Relaxed structures from a DFT study of these cases:
- an inhibitor layer of aniline (bound by aniline → C6H6N* + H*, opening a bond of the surface) on Si0.5Ge0.5(100)-(2×1), with one H on each dimer atom
- a full inhibitor layer of aniline (bound by aniline → C6H6N* + H*, opening a bond of the surface) on Si0.5Ge0.5(100)-(2×1), with one H on each dimer atom

They can include metastable forms and reference structures, such as a clean host or a free molecule. Learned potentials proposed many of the starting structures, and made any amorphous part.

A slab (C18Ge28H45N3Si28), relaxed in r2SCAN+rVV10 with the first 32 atoms held:
122
Lattice="11.0667 0 0 0 11.0667 0 0 0 30" pbc="T T F"
H 3.598 0.842 6.015
H 9.121 0.841 6.005
H 4.704 1.916 6.021
H 10.257 1.954 6.036
H 0.807 3.582 6.037
H 6.372 3.599 6.017
H 1.93 4.685 6.029
H 7.483 4.721 6.046
H 9.133 6.326 6.044
H 3.584 6.371 6
H 4.724 7.489 6.036
H 10.237 7.505 6.044
H 0.831 9.102 6.049
H 6.342 9.119 6.042
H 1.928 10.234 6.017
H 7.467 10.225 6.018
Ge 2.767 0 6.959
Ge 8.3 0 6.959
Si 0 2.767 6.959
Ge 5.533 2.767 6.959
Ge 2.767 5.533 6.959
Si 8.3 5.533 6.959
Si 0 8.3 6.959
Si 5.533 8.3 6.959
Si 1.383 1.383 8.343
Ge 6.917 1.383 8.343
Si 4.15 4.15 8.343
Ge 9.683 4.15 8.343
Si 1.383 6.917 8.343
Si 6.917 6.917 8.343
Ge 4.15 9.683 8.343
Ge 9.683 9.683 8.343
Si 5.522 0.007 9.71
Si 2.738 2.793 9.666
Si 0.026 5.54 9.707
Ge 5.557 5.525 9.726
Ge 2.735 8.282 9.746
Si 8.276 8.285 9.684
Ge 0.009 0.019 9.761
Ge 8.329 2.759 9.787
Ge 4.106 1.395 11.049
Si 1.367 4.132 11.055
Si 6.972 4.191 11.114
Ge 9.661 6.914 11.071
Si 1.366 9.665 11.114
Ge 6.901 9.668 11.078
Si 9.722 1.394 11.176
Ge 4.16 6.912 11.178
Ge 5.569 2.805 12.412
Si 2.741 11.018 12.41
Si 0.078 2.753 12.475
Ge 2.746 5.438 12.526
Si 8.317 5.543 12.496
Si 5.557 8.318 12.535
Ge 11.039 8.312 12.524
Ge 8.328 11.037 12.518
Si 1.464 1.342 13.815
Si 6.942 6.916 13.845
Si 4.158 9.753 13.804
Ge 6.855 1.358 13.874
Ge 9.754 4.16 13.851
Ge 1.368 6.886 13.924
Si 9.72 9.716 13.94
Ge 4.223 4.105 13.955
Si 10.869 0.336 15.14
Si 5.011 0.455 15.095
Ge 8.042 3.025 15.14
Ge 2.566 8.6 15.132
H 9.817 1.384 15.225
Ge 3.283 2.19 15.152
H 6.969 4.13 15.205
Si 5.349 5.834 15.191
Ge 8.155 8.449 15.211
Si 0.261 5.28 15.262
H 4.263 6.844 15.279
H 1.437 9.641 15.267
H 1.301 4.243 15.509
H 7.102 9.417 15.77
H 8.77 7.753 16.428
H 5.365 0.049 16.489
H 2.853 2.484 16.597
H 8.36 2.675 16.594
H 2.989 8.3 16.574
N 0.264 0.033 16.804
N 5.796 5.509 16.849
N 10.743 5.815 16.807
H 10.39 6.763 16.871
H 1.24 10.876 16.943
H 6.744 5.18 16.99
H 8.717 0.399 17.148
H 0.404 3.293 17.344
H 3.288 6.231 17.351
C 4.889 4.834 17.688
C 10.147 4.953 17.741
C 10.505 10.392 17.684
C 9.136 10.676 17.762
C 10.627 3.65 17.923
C 3.587 5.318 17.853
H 6.273 3.28 18.232
C 5.267 3.666 18.361
H 8.691 6.398 18.389
H 1.025 9.155 18.449
C 9.067 5.389 18.519
C 11.033 9.389 18.508
C 8.324 9.975 18.643
C 2.692 4.652 18.676
H 7.267 10.21 18.686
H 1.691 5.048 18.797
C 10.041 2.813 18.863
H 10.429 1.81 18.986
C 4.364 3.011 19.187
C 3.069 3.494 19.347
C 10.213 8.698 19.389
C 8.491 4.543 19.458
C 8.853 8.984 19.462
C 8.968 3.248 19.634
H 4.675 2.108 19.702
H 2.362 2.979 19.987
H 7.654 4.899 20.047
H 10.638 7.922 20.015
H 8.215 8.44 20.147
H 8.515 2.589 20.364
